Relaxed structures from a DFT study of S on Si's site at the stacking fault (4,1) on (0001) in SiC (P63mc); 4H polytype

They can include metastable forms, forms that only their symmetry keeps from distorting, and reference structures, such as a clean host or a free molecule. Many lattices were held, and may come from another functional. Learned potentials proposed many of the starting structures, and made any amorphous part.

A periodic cell with the fault and a point defect at one site (108 C, 1 S and 107 Si atoms), relaxed in r2SCAN:
216
Lattice="9.2277 -5.3276 0 0 10.6552 0 0 0 22.6585" pbc="T T T"
Si 7.671 -2.669 0.04
Si 3.081 0.017 0.039
Si 6.151 -0.001 0.014
Si 7.702 2.649 0.039
Si 1.556 2.658 0.04
Si 4.619 2.666 0.018
Si -0.001 5.321 0.018
Si 3.076 5.327 0.014
Si 6.147 5.345 0.04
Si 1.524 7.977 0.039
Si 4.608 7.993 0.018
C 7.689 -2.668 1.914
C 3.073 0.001 1.914
C 6.151 -0.001 1.904
C 1.538 2.659 1.914
C 4.615 2.664 1.906
C 7.692 2.665 1.914
C 0 5.325 1.906
C 3.075 5.327 1.904
C 6.154 5.329 1.914
C 1.534 7.992 1.914
C 4.612 7.991 1.906
C 0 0 2.005
Si 6.153 -3.553 2.54
Si 4.61 -0.888 2.535
Si 7.69 -0.892 2.535
Si 0 1.732 2.536
Si 3.074 1.774 2.54
Si 6.154 1.778 2.535
Si 1.536 4.435 2.535
Si 4.617 4.44 2.535
Si 7.727 4.461 2.536
Si 0 7.104 2.54
Si 3.072 7.105 2.535
Si 1.5 9.788 2.535
C 6.152 -3.553 4.422
C 4.615 -0.89 4.419
C 7.69 -0.887 4.419
C 0 1.79 4.435
C 3.075 1.775 4.421
C 6.15 1.774 4.419
C 1.537 4.441 4.419
C 4.612 4.438 4.419
C 7.677 4.431 4.435
C 0 7.103 4.421
C 3.077 7.102 4.419
C 1.551 9.759 4.435
Si 6.153 -1.776 5.049
Si 1.533 0.884 5.05
Si 4.613 0.886 5.049
Si 7.689 0.888 5.049
Si 3.074 3.551 5.049
Si 1.538 6.216 5.049
Si 4.614 6.214 5.049
Si 0 8.884 5.05
Si 7.694 -4.443 5.05
Si 3.077 -1.777 5.055
Si 0 3.552 5.055
Si 6.15 3.55 5.055
C 7.689 -4.44 6.944
C 3.081 -1.779 6.947
C 6.153 -1.776 6.941
C 1.538 0.888 6.944
C 4.613 0.886 6.941
C 7.689 0.889 6.941
C 6.147 3.548 6.947
C 0 3.557 6.948
C 3.074 3.551 6.941
C 1.539 6.216 6.941
C 4.614 6.214 6.941
C 0 8.878 6.944
Si 6.153 -3.553 7.563
Si 1.539 -0.889 7.563
Si 4.615 -0.89 7.565
Si 7.69 -0.886 7.565
Si 0 1.777 7.563
Si 3.075 1.775 7.563
Si 6.15 1.775 7.565
Si 1.538 4.441 7.565
Si 4.612 4.438 7.565
Si 7.688 4.438 7.562
Si 0 7.104 7.563
Si 3.078 7.103 7.565
C 6.152 -3.551 9.451
C 1.538 -0.888 9.451
C 4.615 -0.888 9.452
C 7.689 -0.887 9.452
C 0 1.776 9.451
C 3.076 1.776 9.451
C 6.152 1.775 9.452
C 1.539 4.441 9.452
C 4.613 4.44 9.452
C 7.69 4.44 9.451
C 0 7.103 9.451
C 3.076 7.103 9.452
Si 4.614 -2.664 10.074
Si 7.69 -2.664 10.074
Si 0 0 10.074
Si 3.076 0 10.074
Si 6.152 0 10.075
Si 1.538 2.664 10.074
Si 4.614 2.664 10.074
Si 7.69 2.664 10.073
Si 0 5.328 10.074
Si 3.076 5.328 10.075
Si 6.152 5.328 10.074
Si 1.538 7.991 10.074
C 4.615 -2.663 11.962
C 7.69 -2.663 11.962
C 0.001 0 11.963
C 3.076 0 11.962
C 6.152 0 11.962
C 1.538 2.664 11.962
C 4.614 2.664 11.962
C 7.69 2.664 11.962
C 0 5.328 11.962
C 3.076 5.328 11.962
C 6.153 5.328 11.962
C 1.539 7.992 11.962
Si 7.69 -4.439 12.584
Si 3.077 -1.776 12.584
Si 6.152 -1.775 12.584
Si 1.539 0.888 12.585
Si 4.615 0.888 12.584
Si 7.69 0.888 12.584
Si 0 3.553 12.585
Si 3.076 3.552 12.584
Si 6.152 3.552 12.584
Si 1.539 6.216 12.584
Si 4.614 6.216 12.584
Si 0 8.88 12.584
C 7.689 -4.439 14.472
C 3.077 -1.776 14.473
C 6.152 -1.775 14.471
C 1.539 0.889 14.473
C 4.615 0.888 14.471
C 7.69 0.888 14.471
C 0 3.553 14.473
C 3.076 3.553 14.471
C 6.151 3.551 14.472
C 1.538 6.216 14.471
C 4.614 6.216 14.471
C 0 8.879 14.472
Si 6.15 -3.55 15.098
Si 1.539 -0.888 15.098
Si 4.615 -0.887 15.099
Si 7.689 -0.887 15.099
Si 0 1.777 15.098
Si 3.079 1.778 15.098
Si 6.152 1.775 15.1
Si 1.54 4.441 15.1
Si 4.613 4.441 15.099
Si 7.689 4.439 15.097
Si 0 7.101 15.098
Si 3.076 7.102 15.099
C 6.147 -3.549 16.989
C 1.539 -0.889 16.99
C 4.616 -0.886 16.992
C 7.687 -0.887 16.992
C 0 1.778 16.991
C 3.081 1.778 16.99
C 6.152 1.773 16.992
C 1.541 4.441 16.992
C 4.612 4.441 16.992
C 7.688 4.439 16.99
C 0 7.098 16.99
C 3.075 7.101 16.992
Si 7.684 -4.436 17.608
Si 3.081 -1.779 17.614
Si 6.151 -1.775 17.623
Si 1.544 0.891 17.608
Si 4.615 0.888 17.623
Si 7.689 0.887 17.623
Si 6.147 3.549 17.614
Si 0 3.558 17.614
Si 3.077 3.552 17.623
Si 1.538 6.214 17.623
Si 4.613 6.216 17.623
Si 0 8.872 17.608
C 7.677 -4.433 19.496
C 3.082 -1.78 19.501
C 6.15 -1.775 19.52
C 1.551 0.895 19.497
C 4.616 0.888 19.521
C 7.689 0.885 19.521
C 6.145 3.547 19.502
C 0 3.559 19.502
C 3.078 3.553 19.52
C 1.538 6.213 19.521
C 4.611 6.215 19.52
C 0 8.864 19.496
Si 6.148 -3.55 20.139
Si 1.535 -0.887 20.087
Si 4.609 -0.887 20.141
Si 7.69 -0.893 20.141
Si 0 1.772 20.087
Si 3.08 1.778 20.139
Si 6.155 1.778 20.141
Si 1.537 4.435 20.141
Si 4.618 4.44 20.141
Si 7.692 4.441 20.087
Si 0 7.098 20.139
Si 3.073 7.106 20.141
C 6.152 -3.553 22.034
C 1.561 -0.902 21.987
C 4.6 -0.887 22.033
C 7.695 -0.902 22.033
C 0 1.801 21.988
C 3.075 1.775 22.034
C 6.16 1.786 22.033
C 1.532 4.426 22.033
C 4.628 4.441 22.033
C 7.666 4.426 21.988
C -0.001 7.104 22.034
C 3.067 7.114 22.033
S 0 10.654 22.062

A periodic cell with the fault and a point defect at one site (108 C, 1 S and 107 Si atoms), relaxed in r2SCAN:
216
Lattice="9.2277 -5.3276 0 0 10.6552 0 0 0 22.6585" pbc="T T T"
Si 7.655 -2.684 0.009
Si 3.113 0.021 0.012
Si 9.22 -0.005 0
Si 1.575 2.685 0.012
Si 1.503 7.972 0.009
Si 4.606 7.987 0
S 0.489 0.283 0.191
C 4.616 -2.664 1.895
C 7.695 -2.671 1.898
C 0.045 0.025 1.902
C 3.101 0.001 1.901
C 6.159 -0.005 1.893
C 1.552 2.684 1.901
C 4.618 2.666 1.887
C 7.689 2.656 1.878
C 0.001 5.329 1.895
C 3.076 5.336 1.893
C 6.145 5.33 1.878
C 1.534 7.999 1.898
Si 1.591 -0.896 2.547
Si 4.632 -0.892 2.523
Si 7.693 -0.885 2.517
Si 0.02 1.825 2.546
Si 3.087 1.782 2.52
Si 6.156 1.775 2.508
Si 9.219 1.779 2.515
Si 4.615 4.443 2.508
Si 7.671 4.428 2.46
Si 1.544 4.457 2.523
Si 3.08 7.105 2.517
Si 6.15 7.094 2.515
C 6.154 -3.552 4.403
C 1.544 -0.886 4.415
C 4.62 -0.888 4.41
C 7.693 -0.889 4.405
C 0.006 1.78 4.414
C 3.081 1.778 4.406
C 6.155 1.777 4.399
C 1.541 4.445 4.41
C 4.617 4.441 4.399
C 7.705 4.448 4.37
C 0.001 7.105 4.403
C 3.078 7.106 4.405
Si 7.69 -4.441 5.029
Si 3.086 -1.778 5.043
Si 6.157 -1.777 5.038
Si 1.547 0.893 5.043
Si 4.62 0.89 5.036
Si 7.691 0.889 5.034
Si 0.004 3.561 5.043
Si 3.081 3.555 5.036
Si 6.159 3.556 5.02
Si 1.54 6.22 5.038
Si 4.616 6.215 5.034
Si 0 8.88 5.029
C 7.691 -4.441 6.923
C 3.077 -1.776 6.932
C 6.154 -1.777 6.93
C 1.54 0.888 6.931
C 4.615 0.888 6.929
C 7.69 0.887 6.927
C 0.001 3.552 6.932
C 3.077 3.552 6.929
C 6.156 3.554 6.918
C 1.538 6.217 6.93
C 4.614 6.216 6.927
C 0 8.88 6.924
Si 4.616 -0.888 7.555
Si 7.69 -0.888 7.555
Si 0 1.775 7.554
Si 3.078 1.776 7.555
Si 6.153 1.777 7.55
Si 1.54 4.44 7.555
Si 4.616 4.439 7.55
Si 7.69 4.439 7.551
Si 0 7.104 7.552
Si 3.077 7.102 7.555
Si 6.152 7.102 7.552
Si 1.538 9.766 7.554
C 9.225 -3.554 9.44
C 4.612 -0.889 9.441
C 7.688 -0.889 9.441
C 3.074 1.774 9.441
C 6.15 1.776 9.438
C 9.226 1.775 9.439
C 1.537 4.439 9.441
C 4.613 4.438 9.438
C 7.688 4.438 9.438
C 3.075 7.102 9.441
C 6.15 7.102 9.439
C 1.535 9.765 9.44
Si 7.687 -2.665 10.068
Si 3.073 -0.002 10.068
Si 6.15 -0.001 10.067
Si 9.226 -0.001 10.068
Si 1.535 2.662 10.068
Si 4.612 2.662 10.067
Si 7.687 2.662 10.067
Si 3.075 5.326 10.067
Si 6.15 5.326 10.067
Si 9.225 5.326 10.067
Si 1.536 7.989 10.068
Si 4.612 7.99 10.068
C 7.685 -2.667 11.955
C 3.07 -0.003 11.955
C 6.147 -0.003 11.955
C 9.223 -0.003 11.955
C 1.532 2.661 11.955
C 4.608 2.661 11.954
C 7.685 2.661 11.954
C 3.071 5.324 11.955
C 6.147 5.325 11.954
C 9.222 5.324 11.955
C 1.533 7.988 11.955
C 4.609 7.989 11.955
Si 6.146 -1.779 12.582
Si 9.222 -1.779 12.582
Si 1.532 0.884 12.582
Si 4.608 0.884 12.581
Si 7.684 0.885 12.581
Si 3.07 3.548 12.581
Si 6.146 3.548 12.58
Si 9.222 3.548 12.581
Si 1.533 6.212 12.582
Si 4.608 6.213 12.581
Si 7.684 6.212 12.581
Si 3.07 8.876 12.582
C 6.143 -1.781 14.469
C 9.218 -1.782 14.469
C 1.528 0.882 14.469
C 4.604 0.882 14.468
C 7.681 0.882 14.467
C 3.066 3.546 14.468
C 6.141 3.546 14.466
C 9.219 3.546 14.468
C 1.529 6.21 14.469
C 4.604 6.211 14.467
C 7.68 6.21 14.468
C 3.066 8.874 14.469
Si 9.217 -3.558 15.1
Si 4.603 -0.894 15.101
Si 7.681 -0.894 15.101
Si 3.066 1.77 15.1
Si 6.142 1.769 15.098
Si 9.218 1.77 15.1
Si 1.527 4.434 15.101
Si 4.603 4.435 15.098
Si 7.678 4.433 15.098
Si 3.066 7.098 15.101
Si 6.142 7.098 15.1
Si 1.527 9.761 15.101
C 9.213 -3.561 16.994
C 4.6 -0.897 16.994
C 7.678 -0.897 16.995
C 3.063 1.768 16.992
C 6.139 1.764 16.986
C 9.214 1.768 16.992
C 1.523 4.432 16.994
C 4.597 4.434 16.986
C 7.672 4.429 16.987
C 3.062 7.098 16.995
C 6.138 7.096 16.992
C 1.522 9.759 16.994
Si 6.139 -1.785 17.624
Si 9.215 -1.787 17.625
Si 1.524 0.88 17.618
Si 4.602 0.879 17.621
Si 7.676 0.88 17.624
Si 3.062 3.546 17.621
Si 6.131 3.54 17.619
Si 9.206 3.544 17.624
Si 1.523 6.209 17.624
Si 4.6 6.208 17.624
Si 7.672 6.201 17.624
Si 3.06 8.874 17.625
C 6.137 -1.786 19.516
C 9.215 -1.792 19.528
C 1.524 0.88 19.518
C 4.599 0.876 19.511
C 7.676 0.876 19.517
C 3.058 3.545 19.511
C 6.125 3.536 19.493
C 9.201 3.543 19.514
C 1.522 6.208 19.516
C 4.597 6.21 19.517
C 7.669 6.197 19.514
C 3.055 8.877 19.528
Si 9.202 -3.581 20.115
Si 4.603 -0.894 20.145
Si 7.676 -0.9 20.142
Si 3.071 1.773 20.136
Si 6.136 1.77 20.141
Si 9.211 1.77 20.142
Si 1.528 4.434 20.145
Si 4.6 4.429 20.141
Si 3.059 7.097 20.142
Si 6.139 7.092 20.142
Si 1.5 9.759 20.115
Si 7.655 4.42 20.182
C 1.58 -0.889 22.025
C 4.622 -0.899 22.03
C 7.694 -0.913 22.03
C 6.14 1.742 22.026
C 0.021 1.814 22.025
C 3.088 1.783 22.018
C 9.208 1.768 22.028
C 4.579 4.446 22.026
C 7.578 4.375 21.99
C 1.532 4.452 22.03
C 3.057 7.12 22.03
C 6.136 7.09 22.028
Si 4.623 2.669 22.645
Si 7.665 2.688 22.629
Si 6.161 5.294 22.629
Si 6.153 -0.014 22.655
Si 3.064 5.336 22.655

A periodic cell with the fault and a point defect at one site (108 C, 1 S and 107 Si atoms), relaxed in r2SCAN:
216
Lattice="9.2277 -5.3276 0 0 10.6552 0 0 0 22.6585" pbc="T T T"
Si 4.614 -2.66 0
Si 3.075 0.035 0.009
Si 7.69 2.615 0.012
Si 4.614 2.667 0
Si 6.153 5.362 0.009
Si 1.538 7.943 0.012
S 0 10.087 0.19
C 7.684 -2.663 1.877
C 3.067 -0.005 1.898
C 6.144 -0.009 1.893
C 7.679 2.637 1.901
C 1.544 2.664 1.878
C 4.613 2.658 1.896
C 0 5.318 1.887
C 3.084 5.319 1.893
C 6.161 5.323 1.898
C 1.549 7.965 1.901
C 4.615 7.985 1.895
C 0 10.599 1.901
Si 6.16 -3.55 2.515
Si 4.615 -0.896 2.518
Si 7.688 -0.895 2.508
Si 0 1.793 2.46
Si 3.068 1.778 2.515
Si 6.14 1.758 2.523
Si 1.54 4.432 2.508
Si 4.613 4.431 2.517
Si 7.657 4.393 2.546
Si 0 7.086 2.52
Si 3.088 7.086 2.523
Si 1.571 9.72 2.546
C 4.612 -0.895 4.405
C 7.689 -0.895 4.399
C 0 1.754 4.37
C 3.075 1.77 4.403
C 6.149 1.766 4.41
C 1.539 4.432 4.399
C 4.616 4.433 4.405
C 7.689 4.429 4.414
C 0 7.094 4.406
C 3.079 7.094 4.41
C 6.153 7.098 4.403
C 1.539 9.756 4.414
Si 6.153 -1.781 5.034
Si 1.537 0.884 5.029
Si 4.611 0.881 5.038
Si 7.689 0.878 5.036
Si 0 3.539 5.02
Si 3.075 3.546 5.034
Si 6.146 3.54 5.043
Si 1.539 6.205 5.036
Si 4.617 6.208 5.038
Si 7.691 6.212 5.029
Si 0 8.866 5.042
Si 3.082 8.868 5.043
C 6.151 -1.78 6.927
C 1.536 0.883 6.923
C 4.612 0.883 6.93
C 7.69 0.883 6.929
C 0 3.543 6.918
C 3.076 3.547 6.927
C 6.152 3.546 6.932
C 1.538 6.21 6.929
C 4.615 6.21 6.93
C 7.691 6.211 6.923
C 0 8.874 6.93
C 3.076 8.874 6.932
Si 7.691 -0.894 7.55
Si 1.537 4.433 7.55
Si 4.614 -0.892 7.555
Si 0 1.771 7.551
Si 3.075 1.772 7.552
Si 6.152 1.77 7.555
Si 4.613 4.435 7.555
Si 7.69 4.436 7.554
Si 0 7.098 7.555
Si 3.076 7.098 7.555
Si 6.153 7.1 7.552
Si 1.538 9.764 7.554
C 4.614 -0.89 9.441
C 7.691 -0.89 9.438
C 0 1.774 9.438
C 3.075 1.774 9.439
C 6.152 1.774 9.441
C 1.537 4.437 9.438
C 4.613 4.437 9.441
C 7.689 4.439 9.44
C 0 7.102 9.441
C 3.076 7.101 9.441
C 6.152 7.101 9.439
C 1.538 9.766 9.44
Si 7.69 -2.665 10.067
Si 3.076 -0.001 10.068
Si 6.152 -0.002 10.067
Si 1.537 2.662 10.067
Si 4.613 2.662 10.068
Si 7.689 2.663 10.067
Si 0 5.326 10.067
Si 3.075 5.325 10.067
Si 6.151 5.326 10.068
Si 1.538 7.99 10.068
Si 4.614 7.989 10.068
Si 0 10.654 10.067
C 4.613 -2.663 11.955
C 7.69 -2.662 11.954
C 0 0.002 11.955
C 3.076 0.001 11.955
C 6.152 0.001 11.954
C 1.538 2.665 11.954
C 4.614 2.664 11.955
C 7.689 2.666 11.955
C 0 5.329 11.954
C 3.076 5.328 11.954
C 6.152 5.329 11.955
C 1.538 7.993 11.955
Si 7.689 -4.437 12.581
Si 3.076 -1.774 12.582
Si 6.151 -1.774 12.581
Si 1.538 0.89 12.581
Si 4.614 0.889 12.582
Si 7.689 0.89 12.581
Si 0 3.554 12.581
Si 3.076 3.553 12.581
Si 6.151 3.554 12.582
Si 1.538 6.217 12.581
Si 4.613 6.217 12.582
Si 0 8.882 12.581
C 7.689 -4.434 14.468
C 3.075 -1.771 14.469
C 6.15 -1.771 14.467
C 1.538 0.893 14.468
C 4.614 0.892 14.469
C 7.689 0.894 14.467
C 0 3.558 14.466
C 3.077 3.556 14.467
C 6.152 3.557 14.469
C 1.538 6.221 14.467
C 4.614 6.22 14.469
C 0 8.885 14.469
Si 6.152 -3.546 15.101
Si 1.538 -0.881 15.1
Si 4.613 -0.883 15.101
Si 7.688 -0.882 15.098
Si 0 1.783 15.099
Si 3.076 1.782 15.101
Si 6.151 1.782 15.101
Si 1.54 4.446 15.098
Si 4.614 4.445 15.101
Si 7.69 4.446 15.1
Si 0 7.109 15.099
Si 3.076 7.11 15.101
C 6.152 -3.542 16.992
C 1.537 -0.876 16.994
C 4.612 -0.879 16.995
C 7.686 -0.876 16.986
C 0 1.79 16.988
C 3.076 1.786 16.992
C 6.151 1.787 16.993
C 4.616 4.448 16.995
C 1.542 4.451 16.986
C 7.691 4.451 16.994
C 0 7.113 16.992
C 3.077 7.114 16.993
Si 7.694 -4.423 17.624
Si 3.073 -1.765 17.625
Si 6.152 -1.766 17.624
Si 1.534 0.905 17.624
Si 4.613 0.898 17.624
Si 7.688 0.897 17.621
Si 0 3.57 17.618
Si 3.076 3.562 17.623
Si 6.155 3.562 17.625
Si 1.54 6.224 17.621
Si 4.615 6.225 17.624
Si 0 8.889 17.618
C 7.696 -4.418 19.514
C 3.068 -1.763 19.528
C 6.148 -1.765 19.517
C 1.532 0.91 19.514
C 4.613 0.899 19.516
C 7.686 0.901 19.511
C 0 3.578 19.492
C 3.079 3.563 19.517
C 6.16 3.565 19.528
C 1.541 6.229 19.511
C 4.615 6.227 19.516
C 0 8.89 19.518
Si 6.155 -3.541 20.142
Si 1.526 -0.857 20.115
Si 4.611 -0.876 20.142
Si 7.692 -0.877 20.14
Si 3.073 1.787 20.142
Si 6.152 1.782 20.145
Si 1.535 4.451 20.14
Si 4.617 4.452 20.142
Si 7.702 4.471 20.115
Si 0 7.103 20.136
Si 3.076 7.109 20.144
Si 0 1.811 20.182
C 6.155 -3.537 22.028
C 4.59 -0.884 22.03
C 7.666 -0.866 22.026
C 3.073 1.791 22.028
C 6.138 1.769 22.03
C 0 1.9 21.99
C 4.638 4.443 22.03
C 7.668 4.397 22.025
C 1.562 4.461 22.026
C 0 7.084 22.018
C 3.09 7.097 22.03
C 1.56 9.725 22.025
Si 7.723 -2.66 22.629
Si 1.505 2.667 22.629
Si 0 5.312 22.644
Si 6.138 0.001 22.655
Si 3.089 5.329 22.655
